Relaxed structures from a DFT study of the aqueous equilibrium [Pt(H2O)4]²⁺ + C3H3N2⁻ ⇌ [Pt(C3H4N2)(OH)(H2O)2]⁺ + H2O; ligand, in any protonation state: imidazole

They can include metastable forms and fragments. Learned potentials proposed many of the starting structures.

A dissolved species (3 C, 9 H, 2 N, 3 O and 1 Pt atoms, charge +1, singlet), relaxed in B3LYP-D4 in a continuum of water:
18
pbc="F F F"
Pt -0.832 -0.25 -0.972
C 1.674 -0.008 2.348
C 0.518 -0.402 1.727
N 0.565 0.036 0.413
C 1.721 0.678 0.241
N 2.407 0.665 1.397
H 2.031 -0.148 3.364
H -0.328 -0.959 2.117
H 2.065 1.146 -0.677
O 0.504 -0.765 -2.337
O -2.32 0.298 0.423
O -2.305 -0.595 -2.423
H 3.322 1.091 1.537
H 1.199 -1.284 -1.905
H -2.37 1.262 0.552
H -3.213 0.023 0.151
H -1.914 -1.012 -3.213
H -2.723 0.226 -2.741

A dissolved species (3 C, 9 H, 2 N, 3 O and 1 Pt atoms, charge +1, singlet), relaxed in B3LYP-D4 in a continuum of water:
18
pbc="F F F"
Pt -0.411 0.594 -1.078
C 0.693 -1.166 2.531
C 0.194 -0.128 1.789
N 0.199 -0.511 0.458
C 0.688 -1.749 0.393
N 0.992 -2.166 1.635
H 0.854 -1.277 3.6
H -0.164 0.847 2.106
H 0.827 -2.339 -0.509
O -1.434 -0.902 -1.868
O 0.683 2.232 -0.315
O -1.025 1.742 -2.723
H 1.386 -3.078 1.863
H -1.714 -1.501 -1.159
H 1.268 2.635 -0.982
H 0.105 2.951 -0.004
H -1.478 2.565 -2.465
H -1.664 1.252 -3.272

A dissolved species (3 C, 9 H, 2 N, 3 O and 1 Pt atoms, charge +1, singlet), relaxed in B3LYP-D4 in a continuum of water:
18
pbc="F F F"
Pt -1.294 -0.122 0.079
C 2.594 1.234 -0.563
C 1.237 1.322 -0.728
N 0.651 0.271 -0.042
C 1.628 -0.436 0.528
N 2.811 0.127 0.225
H 3.408 1.85 -0.934
H 0.647 2.046 -1.283
H 1.504 -1.325 1.141
O -1.732 1.726 0.631
O -0.908 -2.107 -0.524
O -3.355 -0.504 0.162
H 3.717 -0.219 0.538
H -0.948 2.132 1.032
H -1.457 -2.763 -0.057
H -1.085 -2.243 -1.472
H -3.836 0.263 0.523
H -3.583 -1.252 0.743

A dissolved species with 12 outer waters (3 C, 33 H, 2 N, 15 O and 1 Pt atoms, charge +1, singlet), relaxed in B3LYP-D4 in a continuum of water:
54
pbc="F F F"
Pt -1.059 -0.986 0.534
C 1.544 -0.234 3.706
C 0.349 -0.678 3.199
N 0.358 -0.463 1.832
C 1.528 0.099 1.523
N 2.261 0.25 2.637
H 1.936 -0.225 4.719
H -0.5 -1.129 3.703
H 1.855 0.384 0.528
O 0.313 -1.818 -0.67
O -2.492 -0.039 1.711
O -2.567 -1.522 -0.817
H 3.239 0.596 2.634
H 1.069 -2.191 -0.164
H -2.627 0.86 1.285
H -3.352 -0.534 1.628
H -2.185 -2.023 -1.588
H -2.995 -0.689 -1.197
O 3.606 0.717 -1.87
H 2.628 0.6 -2.003
H 4.003 0.554 -2.739
O -3.715 4.573 1.164
H -3.666 5.269 0.489
H -3.274 4.957 1.939
O -1.049 -2.652 -2.708
H -1.036 -3.595 -2.93
H -0.379 -2.508 -1.971
O 0.928 0.404 -2.026
H 0.477 0.237 -2.886
H 0.751 -0.43 -1.502
O 4.974 0.795 2.179
H 5.216 1.666 1.828
H 4.918 0.204 1.388
O -4.558 -1.686 1.224
H -4.108 -1.917 0.388
H -5.407 -1.302 0.955
O 2.59 -2.834 0.658
H 3.285 -2.158 0.473
H 2.435 -2.771 1.612
O -0.539 -0.413 -4.251
H -0.734 -1.284 -3.833
H -0.024 -0.624 -5.045
O 4.536 -0.927 0.068
H 4.206 -0.355 -0.678
H 5.329 -1.366 -0.277
O -0.047 2.523 -0.576
H 0.553 2.579 0.183
H 0.28 1.747 -1.099
O -2.606 2.201 0.32
H -1.675 2.357 0.016
H -2.967 3.069 0.62
O -3.641 0.702 -1.69
H -3.355 1.332 -0.979
H -4.609 0.68 -1.643
